Relaxed crystal structures

Zr9Ni2P4 (P4/mbm), relaxed in r2SCAN:
{"group": "P4/mbm", "cell": {"a": 12.045, "c": 3.692}, "sites": [["Zr", "2a", 0, 0, 0], ["Zr", "4g", 0.0963, 0.5963, 0], ["Zr", "4h", 0.3808, 0.8808, 0.5], ["Zr", "8j", 0.104, 0.8185, 0.5], ["Ni", "4g", 0.2544, 0.7544, 0], ["P", "8i", 0.0564, 0.2246, 0]]}

MgZr2Ni2 (P4/mbm), relaxed in r2SCAN:
{"group": "P4/mbm", "cell": {"a": 7.287, "c": 3.219}, "sites": [["Mg", "2a", 0, 0, 0], ["Zr", "4h", 0.1669, 0.6669, 0.5], ["Ni", "4g", 0.3744, 0.8744, 0]]}

LiZr2Ni2 (P4/mbm), relaxed in r2SCAN:
{"group": "P4/mbm", "cell": {"a": 7.264, "c": 3.156}, "sites": [["Li", "2a", 0, 0, 0], ["Zr", "4h", 0.1649, 0.6649, 0.5], ["Ni", "4g", 0.3708, 0.8708, 0]]}

MgZrNi (P4/mbm), relaxed in r2SCAN:
{"group": "P4/mbm", "cell": {"a": 6.373, "c": 5.181}, "sites": [["Zr", "4g", 0.1746, 0.6746, 0], ["Mg", "4h", 0.3414, 0.8414, 0.5], ["Ni", "4e", 0, 0, 0.262]]}

MgZrNi (Fmmm), relaxed in r2SCAN:
{"group": "Fmmm", "cell": {"a": 9.613, "b": 8.635, "c": 5.144}, "sites": [["Zr", "8g", 0.1601, 0, 0], ["Mg", "8h", 0, 0.3338, 0], ["Ni", "8f", 0.25, 0.25, 0.25]]}

Mg4Zr5Ni6 (Amm2), relaxed in r2SCAN:
{"group": "Amm2", "cell": {"a": 9.807, "b": 10.137, "c": 10.272}, "sites": [["Zr", "2a", 0, 0, 0.167], ["Mg", "4c", 0.3328, 0, 0.1631], ["Zr", "2a", 0, 0, 0.8291], ["Zr", "4c", 0.3321, 0, 0.8401], ["Zr", "4d", 0, 0.3382, -0.0032], ["Zr", "8f", 0.3332, 0.3324, -0.005], ["Mg", "4e", 0.5, 0.2484, 0.2459], ["Mg", "8f", 0.1676, 0.2476, 0.2453], ["Ni", "4e", 0.5, 0.1281, -0.0041], ["Ni", "8f", 0.1561, 0.128, -0.005], ["Ni", "2b", 0.5, 0, 0.3781], ["Ni", "4c", 0.1737, 0, 0.3756], ["Ni", "2b", 0.5, 0, 0.6276], ["Ni", "4c", 0.1765, 0, 0.6266]]}
